Relaxed structures: P63/mmc La(0001) on P21/m Nb2Se3(10-1)

11 cells of La(0001) on 4 of Nb2Se3(10-1), with [5-4-10] along [101]; the film is strained by +4.2% and −1.4% in the plane and −1.4% along its normal. The learned potential PET-MAD placed the film on the substrate, for up to three pairs of terminations. DFT then relaxed up to 6 Å on each side of the interface, with the rest of the substrate held and the rest of the film rigid, and the same atoms of each slab alone.

The strained slab of P63/mmc La(0001) alone (La44), relaxed in r2SCAN+rVV10:
44
Lattice="0 9.9641 0 -13.8113 0 0 0 0 21.6" pbc="T T F"
La -0.625 0.789 6.31
La -4.41 1.714 6.295
La -8.162 2.604 6.326
La -11.949 3.524 6.304
La -1.901 4.429 6.332
La -5.672 5.327 6.315
La -9.447 6.25 6.337
La -13.198 7.145 6.288
La -3.149 8.048 6.341
La -6.927 8.951 6.311
La -10.696 9.874 6.325
La -8.464 0.36 9.103
La -12.237 1.318 9.096
La -2.19 2.177 9.074
La -5.938 3.119 9.102
La -9.73 3.993 9.088
La -13.47 4.933 9.091
La -3.463 5.809 9.101
La -7.186 6.731 9.093
La -11.002 7.634 9.092
La -0.919 8.538 9.096
La -4.722 9.47 9.091
La -10.777 0.003 12.306
La -0.732 0.908 12.306
La -4.499 1.814 12.306
La -8.265 2.72 12.306
La -12.032 3.626 12.306
La -1.988 4.532 12.306
La -5.754 5.438 12.306
La -9.521 6.343 12.306
La -13.288 7.249 12.306
La -3.243 8.155 12.306
La -7.01 9.061 12.306
La -8.643 0.567 15.054
La -12.41 1.472 15.054
La -2.365 2.378 15.054
La -6.132 3.284 15.054
La -9.899 4.19 15.054
La -13.666 5.096 15.054
La -3.621 6.002 15.054
La -7.388 6.907 15.054
La -11.155 7.813 15.054
La -1.11 8.719 15.054
La -4.877 9.625 15.054
